Relaxed surfaces of In5As3Se3 (Pmm2)

Miller indices refer to the conventional cell with roughly a = 4.3 Å, b = 12.9 Å, c = 6.1 Å. A slab's termination, or an adsorbate's site, needn't be the most stable one. Unless it was free, the lattice is the bulk crystal's, which may come from another functional.

A (110) slab with CO added as an adsorbate (As12CIn20OSe12), relaxed in r2SCAN with the first 23 atoms held:
46
Lattice="12.1064 0 0 0 13.3928 0 0 0 22.3934" pbc="T T F"
As 1.777 2.072 6.351
Se 10.647 8.613 6.502
Se 4.674 8.97 6.54
In 1.05 12.921 6.548
As 6.849 1.209 6.794
In 2.998 10.751 7.206
Se 7.374 5.936 7.549
In 6.324 3.638 7.65
In 0.359 3.775 7.681
In 9.513 10.493 7.68
Se 1.508 6.008 7.813
As 10.711 12.804 7.794
As 4.98 13.149 7.767
In 2.998 1.383 8.621
In 9.051 1.383 8.621
In 5.997 7.906 8.563
In 12.05 7.906 8.563
Se 4.371 3.51 9.332
Se 10.424 3.51 9.332
As 1.453 9.968 9.252
As 7.506 9.968 9.252
In 6.048 12.047 9.947
In 12.101 12.047 9.947
Se 10.291 6.988 10.34
As 1.404 0.796 10.658
Se 4.315 7.299 10.655
As 7.701 0.606 10.767
In 9.134 9.193 11.247
In 6.016 2.694 11.36
In 2.798 9.451 11.431
In 11.781 2.719 11.581
Se 7.561 4.654 12.01
As 10.999 10.883 12.075
As 4.595 11.34 12.098
In 6.386 6.875 12.178
In 0.035 6.958 12.167
In 3.315 0.232 12.338
Se 1.057 4.697 12.57
In 9.095 13.055 12.858
As 0.603 9.366 13.147
In 7.016 11.026 13.332
Se 4.574 2.11 13.42
As 7.861 8.533 13.505
Se 10.674 1.531 13.601
C 1.9 13.048 14.418
O 1.472 12.801 15.426

A (110) slab with CO added as an adsorbate (As12CIn20OSe12), relaxed in r2SCAN with the first 23 atoms held:
46
Lattice="12.1064 0 0 0 13.3928 0 0 0 22.3934" pbc="T T F"
As 1.777 2.072 6.351
Se 10.647 8.613 6.502
Se 4.674 8.97 6.54
In 1.05 12.921 6.548
As 6.849 1.209 6.794
In 2.998 10.751 7.206
Se 7.374 5.936 7.549
In 6.324 3.638 7.65
In 0.359 3.775 7.681
In 9.513 10.493 7.68
Se 1.508 6.008 7.813
As 10.711 12.804 7.794
As 4.98 13.149 7.767
In 2.998 1.383 8.621
In 9.051 1.383 8.621
In 5.997 7.906 8.563
In 12.05 7.906 8.563
Se 4.371 3.51 9.332
Se 10.424 3.51 9.332
As 1.453 9.968 9.252
As 7.506 9.968 9.252
In 6.048 12.047 9.947
In 12.101 12.047 9.947
Se 10.37 7.133 10.472
As 1.424 0.745 10.64
Se 4.429 7.192 10.614
As 7.628 0.662 10.741
In 3.147 9.441 11.165
In 6.011 2.742 11.372
In 9.157 9.445 11.357
In 11.801 2.617 11.544
In 0.236 6.568 11.973
Se 7.576 4.658 12.083
As 10.934 11.192 12.141
In 3.416 0.21 12.206
In 6.507 6.929 12.237
As 4.683 11.329 12.152
Se 1.385 4.431 12.35
In 9.26 13.181 12.618
As 1.3 8.727 13.215
Se 4.524 2.103 13.392
Se 10.446 1.864 13.549
As 7.884 8.651 13.548
In 7.15 11.244 13.524
C 2.616 7.6 13.802
O 3.478 6.97 14.225
